Relaxed structures from a DFT study of these cases:
- an In vacancy with added H near the interface of amorphous HfO2 on amorphous In2O3
- an In vacancy near the interface of amorphous HfO2 on amorphous In2O3

They can include metastable forms and reference structures, such as a clean host or a free molecule. Learned potentials proposed many of the starting structures, and made any amorphous part.

A periodic cell (Hf40In51O158, charge +2, net moment 1 μB), relaxed in r2SCAN:
249
Lattice="11 0 0 0 11 0 0 0 26.2338" pbc="T T T"
O 10.908 9.467 0.067
O 0.055 4.5 0.186
Hf 5.313 5.513 0.202
O 5.849 9.498 0.246
Hf 7.739 8.232 0.315
O 9.518 7.219 0.366
O 1.113 0.786 0.534
In 9.803 0.216 0.575
O 7.716 0.864 0.648
O 3.765 6.587 0.737
In 1.667 5.734 0.905
O 2.762 3.687 0.987
In 0.748 2.871 1.333
O 2.828 9.603 1.258
In 5.755 0.39 1.369
O 3.791 1.266 1.582
In 4.486 8.38 1.646
O 8.693 9.495 1.715
O 9.909 1.937 1.824
In 7.974 2.913 1.972
O 5.582 4.796 2.033
O 6.6 7.565 1.981
In 10.645 8.459 2.051
O 1.277 7.228 2.437
In 2.175 0.166 2.512
O 6.099 2.144 2.53
In 4.206 3.196 2.622
O 0.856 4.616 2.667
O 8.313 4.736 3.051
O 0.27 10.21 3.215
O 5.705 10.241 3.208
O 1.354 1.937 3.279
In 6.632 5.982 3.446
In 7.508 9.082 3.437
O 4.221 7.738 3.644
In 10.217 5.464 3.661
O 9.593 7.561 3.704
In 10.272 1.396 3.88
O 8.241 1.984 3.979
In 2.442 6.661 4.075
O 3.419 4.693 4.175
In 6.361 1.028 4.476
In 1.53 3.671 4.513
O 4.314 2.225 4.554
O 2.744 10.603 4.559
O 10.389 3.411 4.71
O 6.966 7.585 4.831
O 7.937 10.435 4.957
In 4.377 9.23 5.126
O 0.9 5.673 5.208
In 0.913 9.743 5.235
O 6.432 5.033 5.348
In 8.303 3.618 5.383
O 10.666 0.514 5.72
O 9.162 5.54 5.707
O 2.334 8.121 5.686
In 4.787 3.869 5.798
In 9.009 7.581 5.756
O 5.12 0.037 6.041
In 3.204 1.087 6.033
O 6.728 2.445 6.155
O 1.819 2.731 6.393
O 10.465 8.94 6.559
In 8.949 10.52 6.72
In 10.804 5.003 6.914
In 6.181 6.65 6.851
O 4.758 8.297 7.049
O 4.348 5.438 7.224
In 0.317 1.647 7.444
O 9.75 3.151 7.378
In 2.946 7.06 7.435
O 7.762 8.067 7.369
O 4.219 2.48 7.459
O 1.886 10.989 7.516
In 5.972 1.283 7.695
O 1.66 5.228 8.029
O 10.245 6.583 8.223
O 7.398 10.758 8.173
O 10.132 0.17 8.423
O 7.562 5.119 8.422
In 2.928 3.698 8.493
In 0.371 9.296 8.606
In 5.905 9.223 8.796
O 4.69 0.004 9.012
O 1.828 7.806 9.014
In 8.608 3.413 9.133
In 8.41 7.071 9.12
O 6.051 7.147 9.153
O 1.456 2.287 9.308
O 6.593 2.516 9.377
In 2.657 0.463 9.495
In 0.637 6.014 9.715
In 6.007 5.045 9.771
O 9.622 8.894 9.751
O 10.213 4.443 10.039
In 8.672 10.887 9.995
O 4.091 4.481 10.1
O 1.357 10.144 10.414
In 5.606 1.148 10.715
O 9.179 1.942 10.661
O 6.664 10.24 10.776
In 0.195 2.874 11.037
O 3.595 1.367 11.174
O 3.707 7.317 11.205
O 8.034 7.276 11.172
O 1.508 4.67 11.398
O 7.116 4.555 11.547
O 0.489 7.121 11.504
In 1.922 8.675 11.721
In 9.709 8.329 11.83
In 3.442 5.032 11.979
O 4.758 7.274 12.028
O 9.019 10.345 12.054
In 8.156 2.885 12.418
O 6.621 1.458 12.473
O 0.875 1.633 12.713
In 7.535 6.165 12.806
O 10.108 3.759 12.867
In 2.961 2.084 13.003
In 0.134 5.541 12.957
In 7.143 10.524 13.014
O 4.417 3.585 13.129
O 0.334 9.111 13.234
O 3.202 9.032 13.346
O 9.432 6.897 13.474
In 10.335 10.919 13.537
O 6.282 8.671 13.728
O 3.457 6.088 13.812
O 9.225 1.646 13.981
O 1.55 3.953 14.116
O 7.28 3.606 14.325
O 6.136 6.141 14.396
Hf 4.41 7.829 14.387
O 3.673 0.86 14.481
Hf 0.098 2.655 14.56
O 9.016 9.469 14.659
In 2.231 10.309 14.711
Hf 5.372 4.098 14.85
O 0.605 6.309 14.872
O 6.971 0.328 15.054
O 0.574 0.559 15.143
Hf 10.402 7.98 15.198
O 6.429 8.578 15.209
Hf 2.327 5.43 15.488
Hf 7.978 2.148 15.632
O 9.699 3.581 15.714
O 1.192 8.798 15.72
O 3.551 3.8 15.859
O 3.878 9.648 16.002
Hf 4.927 0.529 16.136
O 8.986 6.394 16.125
O 3.451 7.103 16.117
O 5.891 2.51 16.199
Hf 7.046 6.747 16.361
O 0.954 2.511 16.544
Hf 8.122 10.02 16.458
O 9.236 0.737 16.578
O 5.724 5.202 16.646
O 9.832 8.86 16.996
Hf 9.336 4.709 17.31
Hf 2.434 8.506 17.311
Hf 0.197 0.839 17.387
O 1.854 5.074 17.403
O 7.132 8.379 17.418
O 6.319 10.823 17.419
O 3.616 1.106 17.498
O 8.038 3.156 17.523
Hf 2.612 3.104 17.645
O 1.422 10.296 17.925
Hf 6.279 3.94 18.069
O 7.592 5.625 18.225
O 0.864 7.458 18.151
O 4.444 3.347 18.543
O 10.64 4.486 18.741
O 8.516 10.152 18.763
O 1.534 1.66 18.901
O 10.1 1.542 18.979
Hf 10.247 8.606 19.03
O 3.333 9 19.09
Hf 6.525 9.66 19.067
Hf 2.967 0.101 19.334
Hf 1.292 5.825 19.386
O 5.843 7.86 19.549
O 2.161 3.872 19.609
O 3.215 6.259 19.68
O 8.998 7.316 19.813
O 4.994 10.79 19.832
Hf 0.247 2.933 20.093
O 6.124 4.487 20.099
Hf 8.928 0.533 20.348
Hf 7.126 6.429 20.301
O 10.535 10.039 20.398
O 7.205 1.794 20.523
Hf 4.107 3.63 20.525
O 0.444 7.568 20.654
Hf 4.039 7.678 20.655
O 3.652 1.67 20.792
O 7.168 10.196 21
O 0.335 4.966 21.142
O 2.101 10.61 21.096
O 9.596 2.452 21.265
O 8.487 5.133 21.257
Hf 5.667 0.745 21.525
O 5.47 6.647 21.661
Hf 7.484 3.471 21.789
O 1.134 2.48 21.906
Hf 9.903 6.577 21.88
O 3.221 4.671 21.956
O 7.833 7.542 22.019
Hf 0.867 9.239 21.958
O 5.401 2.82 22.125
O 2.739 8.01 22.171
O 9.154 0.145 22.317
Hf 2.52 1.026 22.708
O 10.001 8.546 22.736
O 4.28 10.867 22.688
Hf 8.019 9.535 22.894
Hf 1.316 4.42 22.988
O 0.727 0.27 23.209
Hf 10.228 1.694 23.164
O 6.508 4.747 23.195
O 0.514 6.387 23.297
O 8.215 2.71 23.441
O 6.764 0.26 23.476
Hf 6.626 6.73 23.543
Hf 4.454 4.346 23.592
O 6.16 8.764 23.637
O 2.99 2.748 23.787
O 10.742 3.557 23.878
O 9.033 6.274 23.939
O 1.171 8.91 24.001
O 4.685 6.32 24.245
Hf 2.633 7.242 24.157
O 2.549 5.184 24.398
Hf 5.017 10.237 24.523
O 3.001 0.344 24.783
Hf 10.451 7.828 24.805
O 8.558 9.012 24.841
O 9.404 1.057 24.929
Hf 7.429 1.71 25.045
O 3.573 8.844 24.996
In 9.414 4.616 25.209
O 5.438 1.084 25.505
O 4.949 3.804 25.484
O 6.84 6.595 25.659
O 1.284 7.267 25.74
Hf 1.864 9.958 25.743
In 3.494 2.158 25.854
O 7.889 3.499 26.102

A periodic cell (Hf40In51O158, net moment 1 μB), relaxed in r2SCAN:
249
Lattice="11 0 0 0 11 0 0 0 26.2338" pbc="T T T"
O 10.886 9.513 0.013
Hf 7.693 8.191 0.242
O 5.857 9.525 0.204
Hf 5.446 5.615 0.263
O 9.512 7.19 0.276
O 10.955 4.591 0.407
O 1.06 0.866 0.529
O 3.771 6.593 0.521
In 9.824 0.252 0.634
O 7.735 0.865 0.709
In 1.725 5.754 0.768
O 2.692 3.732 0.97
O 2.808 9.745 1.115
In 5.725 0.398 1.356
In 0.743 2.913 1.361
In 4.331 8.377 1.521
O 3.774 1.333 1.566
O 6.38 7.295 1.628
O 8.651 9.352 1.695
O 9.883 2.008 1.876
In 10.694 8.395 1.95
In 7.926 2.939 2.013
O 5.513 4.706 2.028
O 1.512 7.39 2.159
In 2.125 0.203 2.463
O 6.094 2.088 2.587
In 4.18 3.147 2.668
O 1.006 4.864 2.864
O 8.233 4.855 2.85
O 0.171 10.267 3.065
O 1.343 2.01 3.24
O 5.578 10.194 3.153
In 6.464 5.976 3.418
In 7.442 9.235 3.364
O 4.235 7.559 3.484
In 10.1 5.362 3.58
O 10.065 7.49 3.785
In 10.253 1.476 3.916
In 2.334 6.531 3.868
O 8.221 2.118 4.071
O 3.488 4.576 4.157
In 6.298 1.023 4.529
O 7.18 7.586 4.484
O 2.645 10.594 4.486
O 4.31 2.062 4.608
In 1.582 3.65 4.611
O 10.439 3.479 4.741
In 4.2 9.103 4.944
O 7.871 10.545 4.897
In 0.758 9.649 5.053
O 6.377 5.021 5.377
O 2.204 8.111 5.379
In 8.263 3.588 5.584
O 9.189 5.49 5.632
O 1.3 5.61 5.601
O 10.643 0.508 5.699
In 8.974 7.526 5.665
In 4.749 3.736 5.832
In 3.158 0.924 6.107
O 5.049 10.782 6.139
O 6.624 2.41 6.214
O 1.779 2.543 6.355
O 10.349 8.937 6.5
O 4.595 7.968 6.717
In 8.934 10.552 6.67
In 10.765 4.895 6.94
In 6.021 6.349 7.082
In 2.587 6.754 7.063
O 4.142 5.219 7.246
O 7.572 7.903 7.174
O 9.576 3.134 7.438
In 0.294 1.632 7.523
O 4.158 2.344 7.53
O 1.819 10.894 7.584
In 5.949 1.247 7.795
In 5.68 9.232 8.096
O 7.354 10.625 8.061
O 1.528 4.955 8.198
O 10.112 6.493 8.152
O 10.08 0.154 8.43
O 7.274 5.197 8.617
In 0.366 9.297 8.562
In 3.091 3.721 8.668
O 1.678 7.68 8.691
In 8.334 7.177 9.015
O 4.695 10.891 9.037
O 5.907 7.402 9.083
In 8.424 3.528 9.304
O 1.487 2.219 9.357
In 2.661 0.371 9.518
O 6.819 2.108 9.477
In 0.542 6.03 9.676
O 9.544 8.854 9.69
In 8.582 10.921 9.976
O 10.125 4.468 10.099
O 4.322 4.478 10.201
In 5.996 5.742 10.317
O 1.404 9.98 10.425
O 9.249 1.924 10.73
In 5.628 0.968 10.839
In 0.185 2.878 11.003
O 6.809 10.248 10.97
O 7.951 7.029 11.146
O 3.609 1.215 11.206
O 1.483 4.597 11.409
O 7.197 4.417 11.545
O 3.391 6.967 11.511
O 0.436 7.126 11.462
In 9.616 8.272 11.752
In 1.953 8.589 11.822
In 3.426 4.868 12.019
O 4.8 7.101 11.984
O 9.18 10.315 12.034
In 8.184 2.745 12.444
O 6.609 1.416 12.62
O 0.88 1.656 12.748
O 10.058 3.818 12.944
In 0.219 5.532 12.947
In 7.85 5.828 12.915
In 2.989 1.925 13.02
O 4.442 3.381 13.132
In 7.299 10.504 13.1
O 0.38 9.065 13.339
O 3.274 8.968 13.436
O 9.519 6.93 13.452
In 10.48 10.948 13.479
O 6.349 8.647 13.654
O 9.262 1.62 14.03
O 3.806 5.691 14.004
Hf 4.579 7.591 14.092
O 1.52 4.02 14.177
O 7.29 3.646 14.335
O 6.341 6.122 14.361
O 3.732 0.801 14.558
Hf 0.111 2.682 14.594
O 8.971 9.508 14.662
Hf 5.315 4.151 14.8
O 0.729 6.423 14.81
In 2.326 10.251 14.804
O 6.224 8.584 15.135
O 6.992 0.367 15.151
O 0.64 0.56 15.17
Hf 10.461 8.05 15.151
Hf 2.379 5.47 15.532
Hf 7.974 2.204 15.65
O 9.71 3.627 15.734
O 1.207 8.845 15.817
O 3.544 3.77 15.91
O 3.453 7.22 15.983
O 9.014 6.447 16.101
O 5.893 2.591 16.242
Hf 4.936 0.595 16.256
Hf 7.061 6.822 16.308
O 3.782 9.872 16.411
Hf 8.17 10.107 16.493
O 9.268 0.815 16.622
O 0.946 2.53 16.582
O 5.692 5.314 16.605
O 9.869 8.935 16.969
Hf 9.344 4.767 17.307
Hf 2.492 8.526 17.337
Hf 0.205 0.849 17.418
O 1.878 5.107 17.425
O 7.153 8.464 17.376
O 8.039 3.228 17.531
O 6.373 10.932 17.51
O 3.647 1.222 17.65
Hf 2.609 3.116 17.679
Hf 6.251 4.021 18.001
O 1.369 10.295 18.045
O 0.853 7.448 18.132
O 7.583 5.697 18.177
O 4.429 3.494 18.554
O 10.645 4.502 18.742
O 8.564 10.178 18.786
O 1.513 1.679 18.947
O 10.099 1.566 19.023
Hf 10.287 8.634 18.973
Hf 6.566 9.701 19.081
O 3.241 9.014 19.222
Hf 2.938 0.129 19.396
Hf 1.296 5.837 19.37
O 5.859 7.891 19.501
O 2.155 3.887 19.649
O 3.237 6.261 19.63
O 9.056 7.309 19.765
O 4.987 10.759 19.878
Hf 0.242 2.962 20.123
O 6.182 4.497 20.067
Hf 7.168 6.443 20.224
Hf 8.971 0.558 20.398
O 10.562 10.015 20.399
Hf 4.129 3.682 20.533
O 7.238 1.801 20.559
O 0.491 7.543 20.611
Hf 4.066 7.67 20.614
O 3.677 1.715 20.777
O 7.219 10.246 21.009
O 0.321 4.971 21.15
O 8.492 5.163 21.237
O 2.012 10.727 21.22
O 9.6 2.502 21.31
Hf 5.665 0.787 21.525
O 5.521 6.624 21.577
Hf 7.505 3.495 21.79
Hf 9.918 6.58 21.849
Hf 0.905 9.142 21.853
O 1.109 2.497 21.965
O 3.234 4.736 21.963
O 7.858 7.597 21.958
O 5.418 2.862 22.114
O 2.788 8.03 22.129
O 9.282 0.17 22.368
O 10.031 8.564 22.68
O 4.284 10.938 22.707
Hf 2.521 1.098 22.804
Hf 8.049 9.582 22.878
Hf 1.338 4.477 23.002
O 6.526 4.776 23.184
O 0.606 6.468 23.205
Hf 10.251 1.796 23.262
Hf 6.613 6.782 23.425
O 6.795 0.309 23.476
O 8.234 2.752 23.467
Hf 4.484 4.426 23.602
O 6.168 8.818 23.588
O 0.831 0.554 23.718
O 3.032 2.843 23.791
O 9.14 6.302 23.87
O 1.179 9.008 23.908
O 10.768 3.675 23.976
O 4.675 6.424 24.11
Hf 2.659 7.304 24.129
O 2.549 5.239 24.435
Hf 5.054 10.305 24.526
Hf 10.464 7.888 24.735
O 3.15 0.467 24.839
O 8.554 9.023 24.8
O 3.544 8.949 24.935
O 9.404 1.119 24.998
Hf 7.467 1.773 25.085
In 9.396 4.766 25.31
O 5.503 1.163 25.534
O 4.981 3.925 25.502
O 6.945 6.552 25.468
O 1.238 7.285 25.636
Hf 1.806 10.15 25.586
In 3.565 2.29 25.861
O 7.889 3.551 26.128

A periodic cell (Hf40In51O158, charge +1, net moment 2 μB), relaxed in r2SCAN:
249
Lattice="11 0 0 0 11 0 0 0 26.2338" pbc="T T T"
O 10.897 9.504 0.024
Hf 5.456 5.565 0.246
Hf 7.713 8.165 0.24
O 9.522 7.194 0.313
O 5.843 9.506 0.252
O 10.928 4.578 0.429
O 1.069 0.863 0.543
O 3.778 6.534 0.54
In 9.824 0.23 0.649
O 7.735 0.856 0.739
In 1.723 5.721 0.735
O 2.692 3.711 0.984
O 2.794 9.739 1.123
In 0.744 2.896 1.344
In 5.725 0.386 1.377
In 4.307 8.349 1.442
O 3.783 1.325 1.587
O 6.416 7.296 1.662
O 8.648 9.362 1.706
O 9.89 2.001 1.88
In 10.696 8.392 1.927
In 7.93 2.915 2.008
O 5.537 4.687 2.032
O 1.499 7.372 2.127
In 2.12 0.209 2.451
O 6.106 2.078 2.612
In 4.194 3.138 2.668
O 8.236 4.799 2.949
O 1.016 4.869 2.872
O 0.169 10.275 3.066
O 5.588 10.227 3.224
O 1.35 2.025 3.255
In 6.479 5.985 3.399
O 4.232 7.567 3.432
In 7.433 9.224 3.355
In 10.118 5.39 3.563
In 2.342 6.538 3.821
O 10.04 7.509 3.771
In 10.278 1.494 3.907
O 8.247 2.087 4.089
O 3.502 4.578 4.16
In 6.326 1.028 4.549
O 7.157 7.598 4.525
O 2.641 10.641 4.499
O 4.34 2.062 4.624
In 1.586 3.668 4.611
O 10.441 3.508 4.762
In 4.188 9.13 4.854
O 7.856 10.503 4.938
In 0.756 9.668 5.035
O 2.203 8.136 5.312
O 6.385 5.052 5.36
In 8.288 3.639 5.53
O 9.197 5.549 5.637
O 1.321 5.641 5.574
O 10.681 0.548 5.697
In 8.964 7.579 5.654
In 4.765 3.777 5.809
In 3.184 0.946 6.126
O 6.681 2.446 6.21
O 5.046 10.746 6.152
O 1.82 2.623 6.407
O 10.311 8.985 6.471
O 4.589 7.993 6.652
In 8.947 10.647 6.673
In 10.778 4.983 6.929
In 6.031 6.421 7.014
In 2.635 6.786 7.001
O 7.527 7.99 7.197
O 4.205 5.267 7.282
O 4.205 2.406 7.438
In 0.313 1.69 7.518
O 9.631 3.218 7.469
O 1.864 10.958 7.606
In 6.028 1.485 7.907
In 5.618 9.495 7.879
O 1.558 5.033 8.147
O 7.374 10.836 8.091
O 10.074 6.494 8.214
O 10.101 0.239 8.388
O 7.298 5.285 8.524
O 1.642 7.751 8.522
In 0.394 9.39 8.533
In 2.965 3.639 8.572
O 4.71 0.123 9.047
O 6.068 7.758 8.99
In 8.331 7.277 9.057
O 1.469 2.209 9.362
In 8.682 3.684 9.396
In 2.662 0.406 9.614
O 6.665 2.605 9.554
In 0.658 6.136 9.645
O 9.608 8.995 9.646
In 8.688 10.994 10.013
In 5.993 4.765 10.075
O 4.151 3.861 10.244
O 10.391 4.518 10.181
O 1.422 9.964 10.395
O 9.303 1.984 10.679
In 5.433 1.413 10.893
O 3.107 6.978 10.928
O 6.733 10.695 10.938
In 0.328 2.874 11.126
O 8.071 7.4 11.073
O 3.493 1.144 11.425
O 7.655 4.487 11.403
O 0.46 7.144 11.427
O 5.424 6.118 11.544
O 1.626 4.578 11.632
In 9.759 8.352 11.776
In 2.039 8.574 11.79
In 3.601 5.162 11.99
O 9.058 10.322 12.05
O 6.745 1.356 12.506
In 8.302 2.846 12.517
In 7.26 6.397 12.626
O 0.862 1.535 12.787
In 0.068 5.547 12.855
O 10.229 3.688 12.98
O 4.515 3.516 13.131
In 7.185 10.325 13.133
In 2.916 2.193 13.165
O 6.146 8.508 13.317
O 0.42 9.101 13.258
O 9.441 6.937 13.414
O 3.294 8.88 13.427
In 10.381 10.896 13.532
O 9.233 1.568 14.044
O 3.825 5.968 14.059
O 7.221 3.426 14.321
O 1.674 3.767 14.268
O 6.415 6.042 14.509
O 3.639 0.833 14.57
Hf 0.123 2.589 14.635
Hf 4.57 7.885 14.624
O 8.986 9.418 14.631
O 0.724 6.285 14.732
In 2.242 10.235 14.675
Hf 5.394 4.167 14.834
O 6.924 0.256 15.089
Hf 10.433 7.913 15.138
O 0.575 0.484 15.212
Hf 2.402 5.395 15.493
O 6.42 8.449 15.523
Hf 7.962 2.073 15.683
O 9.684 3.507 15.741
O 1.214 8.745 15.734
O 3.621 3.764 15.943
O 3.902 9.586 16.024
Hf 4.922 0.515 16.178
O 9.131 6.346 16.179
O 5.897 2.46 16.294
O 3.441 7.06 16.283
Hf 7.157 6.7 16.409
Hf 8.096 9.915 16.459
O 9.202 0.653 16.618
O 0.926 2.434 16.64
O 5.758 5.213 16.71
O 9.881 8.874 16.95
Hf 9.378 4.632 17.339
Hf 2.412 8.473 17.336
Hf 0.158 0.752 17.421
O 1.819 4.986 17.391
O 6.307 10.712 17.454
O 3.607 1.012 17.584
O 8.055 3.096 17.561
O 7.372 8.282 17.627
Hf 2.616 3.045 17.662
O 1.37 10.233 18.01
Hf 6.273 3.872 18.052
O 0.849 7.381 18.116
O 7.663 5.542 18.262
O 4.449 3.272 18.582
O 10.657 4.407 18.79
O 8.568 10.142 18.821
O 10.095 1.509 19.031
O 1.529 1.594 18.972
Hf 10.242 8.562 18.964
Hf 6.586 9.628 19.11
O 3.253 8.963 19.19
Hf 2.943 0.07 19.411
Hf 1.298 5.752 19.351
O 2.171 3.816 19.637
O 3.236 6.169 19.633
O 5.845 7.835 19.552
O 9.078 7.223 19.831
O 4.994 10.722 19.884
Hf 0.262 2.877 20.135
O 6.147 4.435 20.093
Hf 7.167 6.374 20.228
Hf 8.976 0.506 20.414
O 10.573 9.942 20.382
Hf 4.123 3.615 20.539
O 7.242 1.755 20.575
O 0.505 7.47 20.593
Hf 4.055 7.592 20.602
O 3.671 1.647 20.822
O 7.215 10.207 21.044
O 0.336 4.905 21.164
O 2.009 10.661 21.247
O 9.615 2.436 21.33
O 8.473 5.106 21.277
Hf 5.66 0.735 21.528
O 5.502 6.551 21.603
Hf 7.498 3.44 21.819
Hf 9.924 6.518 21.841
Hf 0.903 9.066 21.832
O 1.117 2.429 21.992
O 3.229 4.676 21.979
O 7.841 7.55 21.974
O 5.416 2.811 22.137
O 2.796 7.975 22.13
O 9.309 0.103 22.386
O 10.031 8.499 22.673
O 4.298 10.875 22.726
Hf 2.533 1.041 22.816
Hf 8.055 9.528 22.888
Hf 1.345 4.428 23.007
O 6.529 4.718 23.231
O 0.618 6.426 23.206
Hf 10.269 1.736 23.275
Hf 6.6 6.734 23.425
O 6.809 0.267 23.513
O 8.258 2.722 23.495
Hf 4.482 4.376 23.605
O 6.185 8.77 23.644
O 0.855 0.519 23.787
O 3.037 2.795 23.809
O 9.157 6.26 23.894
O 1.178 8.969 23.898
O 10.789 3.613 24
O 4.673 6.372 24.141
Hf 2.661 7.263 24.12
O 2.542 5.199 24.456
Hf 5.063 10.272 24.542
Hf 10.467 7.843 24.727
O 8.585 9 24.814
O 3.175 0.425 24.856
O 9.404 1.08 25.018
O 3.542 8.901 24.964
Hf 7.469 1.726 25.09
In 9.397 4.683 25.276
O 4.975 3.879 25.518
O 6.947 6.532 25.486
O 5.507 1.129 25.559
O 1.239 7.261 25.633
Hf 1.797 10.125 25.56
In 3.559 2.254 25.868
O 7.877 3.527 26.144

A periodic cell (Hf40In51O158, charge -1), relaxed in r2SCAN:
249
Lattice="11 0 0 0 11 0 0 0 26.2338" pbc="T T T"
O 9.554 7.104 0.232
Hf 5.801 5.349 0.344
Hf 7.709 8.098 0.254
O 5.816 9.366 0.294
O 0.029 4.538 0.443
In 1.906 5.602 0.452
O 4.059 6.278 0.46
O 1.037 0.832 0.554
In 9.818 0.205 0.675
O 7.73 0.882 0.768
O 2.749 3.62 0.976
O 2.724 9.704 1.04
In 4.103 8.194 1.23
In 5.752 0.254 1.445
In 0.78 2.869 1.445
O 3.818 1.234 1.621
O 6.745 6.912 1.6
O 8.665 9.299 1.689
In 10.839 8.21 1.816
O 1.699 7.171 1.934
O 9.915 1.93 1.975
In 7.937 2.813 2.122
O 5.728 4.449 2.118
In 2.128 0.114 2.448
O 6.14 1.905 2.731
In 4.264 3.023 2.74
O 1.131 4.68 2.92
O 8.382 4.659 3.033
O 0.248 10.046 2.98
O 4.337 7.549 3.214
O 1.392 1.894 3.291
O 5.744 10.149 3.296
In 7.582 9.166 3.431
In 6.613 5.823 3.455
In 10.273 5.154 3.659
In 2.508 6.382 3.693
O 10.208 7.28 3.65
In 10.312 1.373 4.022
O 3.632 4.548 4.138
O 8.287 1.985 4.194
O 7.314 7.463 4.493
O 2.706 10.525 4.474
In 6.395 0.885 4.646
In 1.77 3.517 4.649
O 4.289 2.062 4.706
In 4.285 9.022 4.786
O 10.564 3.336 4.856
In 0.819 9.5 4.972
O 2.245 7.966 5.111
O 8.004 10.363 5.068
O 6.579 4.881 5.404
In 9.171 7.351 5.507
O 1.437 5.452 5.616
O 10.817 0.297 5.68
In 8.363 3.492 5.686
O 9.453 5.373 5.85
In 4.972 3.584 5.969
O 5.067 10.732 6.049
In 3.165 0.824 6.125
O 4.622 7.559 6.216
O 6.708 2.227 6.369
O 1.803 2.5 6.475
O 10.501 8.707 6.458
In 2.825 6.596 6.841
In 8.819 9.972 6.934
In 0.059 4.638 7.034
In 6.174 6.455 6.967
O 7.949 7.758 7.166
O 4.342 5.019 7.316
In 0.273 1.429 7.496
O 9.674 3.021 7.489
O 4.218 2.063 7.618
O 1.868 10.842 7.675
In 5.901 0.758 7.786
O 1.738 4.889 8.278
O 1.753 7.598 8.303
O 9.987 0.035 8.395
O 7.417 5.187 8.386
O 7.307 10.234 8.358
In 0.566 9.268 8.507
In 3.162 3.501 8.66
O 10.36 5.714 8.909
In 8.585 6.95 8.993
O 5.684 7.195 8.958
In 8.402 3.413 9.236
O 4.649 10.755 9.291
O 6.953 1.782 9.363
O 1.448 2.133 9.357
O 9.839 8.582 9.44
In 2.66 0.348 9.68
In 5.954 9.039 9.671
O 10.1 4.643 9.908
In 1.445 6.203 9.871
In 8.501 0.223 9.976
In 5.99 5.377 10.059
O 4.301 4.16 10.242
O 1.443 9.861 10.437
O 9.413 2.062 10.663
In 5.542 1.272 10.903
O 7.818 7.575 10.862
In 0.315 2.934 11.018
O 7.484 4.197 10.953
O 3.036 7.029 11.024
O 6.647 10.381 11.027
O 3.539 1.355 11.337
O 0.351 7.123 11.439
O 1.584 4.618 11.471
In 9.703 8.408 11.561
O 9.088 10.4 11.861
In 3.663 5.301 12.032
O 5.615 6.041 11.965
In 1.969 8.535 11.96
O 6.742 1.488 12.548
In 8.164 3.028 12.474
O 0.861 1.662 12.747
O 10.152 3.801 12.807
In 7.171 7.001 12.837
In 0.001 5.631 12.864
In 2.907 2.298 13.108
In 7.159 10.492 13.142
O 4.401 3.67 13.226
O 0.234 9.16 13.249
O 9.274 7.126 13.315
O 6.012 8.752 13.327
In 10.339 0.057 13.367
O 3.216 9.031 13.528
O 9.179 1.725 13.975
O 3.817 6.118 14.14
O 1.539 3.989 14.202
O 7.163 3.741 14.313
O 3.572 1.017 14.602
Hf 0.064 2.712 14.578
O 8.783 9.611 14.561
O 6.335 6.386 14.709
O 0.601 6.482 14.676
Hf 4.636 8.099 14.738
In 2.203 10.409 14.742
Hf 5.316 4.476 14.835
Hf 10.346 8.153 15.038
O 6.822 0.448 15.141
O 0.463 0.593 15.126
Hf 2.303 5.585 15.477
Hf 7.869 2.288 15.594
O 9.673 3.731 15.635
O 1.154 8.85 15.671
O 3.519 3.975 15.947
O 6.244 8.625 15.974
O 3.83 9.776 16.064
Hf 4.876 0.669 16.189
O 9.063 6.604 16.204
O 5.837 2.648 16.291
O 3.324 7.212 16.328
Hf 8.015 10.144 16.457
O 9.096 0.899 16.56
O 0.868 2.516 16.575
Hf 7.062 6.933 16.604
O 5.667 5.381 16.799
O 9.95 9.351 16.817
Hf 9.357 4.816 17.259
O 1.641 5.128 17.347
Hf 2.243 8.578 17.334
Hf 0.052 0.851 17.366
O 8.031 3.292 17.453
O 6.224 10.84 17.515
O 3.604 1.21 17.62
Hf 2.528 3.21 17.632
O 7.842 8.441 17.846
O 1.426 10.458 17.86
Hf 6.221 3.986 18.03
O 0.616 7.549 18.104
O 7.637 5.646 18.296
O 4.362 3.46 18.559
O 10.555 4.505 18.78
Hf 9.879 8.671 18.781
O 8.472 10.466 18.792
O 1.46 1.736 18.938
O 10.046 1.616 19.035
O 3.129 9.11 19.142
Hf 6.561 9.732 19.117
Hf 2.879 0.205 19.346
Hf 1.166 5.883 19.338
O 5.816 7.872 19.294
O 3.101 6.345 19.531
O 2.098 3.957 19.619
O 9.047 7.243 19.907
O 4.924 10.718 19.941
Hf 0.201 2.979 20.12
O 6.101 4.478 20.106
Hf 7.127 6.435 20.222
O 10.462 9.935 20.243
Hf 8.938 0.624 20.43
Hf 4.002 7.746 20.444
Hf 4.069 3.679 20.524
O 7.185 1.814 20.596
O 0.491 7.448 20.629
O 3.639 1.72 20.786
O 7.186 10.255 21.055
O 0.254 4.931 21.177
O 1.894 10.79 21.193
O 8.417 5.147 21.265
O 9.562 2.508 21.359
O 5.451 6.727 21.447
Hf 5.614 0.783 21.547
Hf 0.824 9.126 21.699
Hf 7.431 3.509 21.832
Hf 9.892 6.542 21.821
O 1.07 2.493 21.982
O 3.176 4.732 21.971
O 7.788 7.593 22.007
O 2.774 8.129 21.995
O 5.354 2.853 22.159
O 9.317 0.139 22.394
O 10.002 8.535 22.623
O 4.243 10.937 22.739
Hf 2.461 1.088 22.805
Hf 8.047 9.567 22.895
Hf 1.304 4.449 22.997
O 6.425 4.828 23.144
O 0.696 6.484 23.148
Hf 10.208 1.81 23.307
Hf 6.405 6.85 23.348
O 6.775 0.344 23.53
O 8.178 2.791 23.529
Hf 4.424 4.402 23.615
O 6.132 8.873 23.601
O 0.806 0.625 23.835
O 2.99 2.826 23.804
O 1.147 9.061 23.79
O 9.289 6.26 23.884
O 4.492 6.464 23.86
Hf 2.594 7.329 23.942
O 10.75 3.675 24.016
O 2.493 5.219 24.502
Hf 5.016 10.303 24.541
Hf 10.471 7.87 24.659
O 8.565 8.984 24.794
O 3.144 0.447 24.853
O 3.506 8.902 24.923
O 9.349 1.152 25.059
Hf 7.42 1.79 25.13
O 6.891 6.573 25.336
In 9.435 4.795 25.392
O 5.059 3.809 25.454
Hf 1.731 10.149 25.508
O 5.505 1.061 25.636
O 1.273 7.333 25.566
In 3.595 2.217 25.888
O 7.801 3.669 26.226
O 10.857 9.478 26.214
